Relaxed point defects in Sc5SeS4 (R-3m)

Each is one defect in a periodic cell, named by the atoms that it adds and removes. Nearby atoms may have rearranged, and its site needn't be the most stable one. Unless it was free, the lattice is the bulk crystal's, which may come from another functional.

One interstitial He atom (HeS28Sc35Se7), relaxed in r2SCAN with the lattice free:
71
Lattice="-9.33 -3.232 0 7.464 -6.464 0 -22.3919 4.3093 15.2023" pbc="T T T"
S -3.74 -8.625 1.471
S -5.604 -5.393 1.471
S -1.873 -5.395 1.471
S 1.85 -5.399 1.462
S -7.461 -2.167 1.462
S -3.739 -2.151 1.462
S -0.007 -2.162 1.456
Sc -5.612 -7.545 2.977
Sc -11.198 -4.321 3.004
Sc -7.477 -4.318 3.004
Sc -3.732 -4.312 2.977
Sc -0.005 -4.31 3.004
Sc -9.337 -1.093 2.977
Sc -5.605 -1.084 2.99
S -7.463 -6.476 4.435
S -3.739 -6.471 4.428
S -13.067 -3.238 4.419
S -9.337 -3.23 4.435
S -5.605 -3.241 4.419
S -1.881 -3.244 4.435
S -7.472 -0.006 4.419
Sc -13.089 -5.393 5.806
Sc -9.337 -5.394 5.771
Sc -5.603 -5.385 5.807
Sc -14.925 -2.179 5.806
Sc -11.212 -2.165 5.807
Sc -7.46 -2.145 5.806
Sc -9.33 1.064 5.807
Se -11.281 -4.277 7.538
Se -7.398 -4.268 7.538
Se -16.795 -1.172 7.538
Se -14.935 -4.316 7.583
Se -3.727 -4.322 7.568
Se -13.07 -1.072 7.568
Se -9.347 -1.091 7.568
He -9.337 -5.394 8.465
Sc -14.897 -6.474 9.343
Sc -16.822 -3.27 9.343
Sc -13.085 -3.205 9.343
Sc -11.203 -0.007 9.343
Sc -9.332 -3.155 9.367
Sc -14.864 -0.053 9.367
Sc -18.742 -0.045 9.367
S -16.778 -5.414 10.732
S -22.397 -2.152 10.734
S -18.659 -2.169 10.734
S -14.963 -2.171 10.732
S -11.213 -2.165 10.734
S -20.527 1.1 10.732
S -16.801 1.07 10.817
Sc -18.659 -4.326 12.147
Sc -20.528 -1.073 12.147
Sc -13.081 -1.086 12.147
Sc -14.935 -4.316 12.155
Sc -24.237 -1.071 12.225
Sc -16.803 -1.116 12.225
Sc -18.693 2.165 12.225
S -16.804 -3.262 13.713
S -24.262 -3.24 13.699
S -20.533 -3.239 13.707
S -26.131 -0.004 13.699
S -22.378 0.002 13.713
S -18.669 -0.009 13.699
S -20.551 3.239 13.713
Sc -26.131 -2.162 15.181
Sc -22.43 -2.158 15.189
Sc -18.648 -2.136 15.189
Sc -14.938 -2.134 15.184
Sc -27.984 1.041 15.189
Sc -24.287 1.053 15.184
Sc -20.507 1.06 15.184
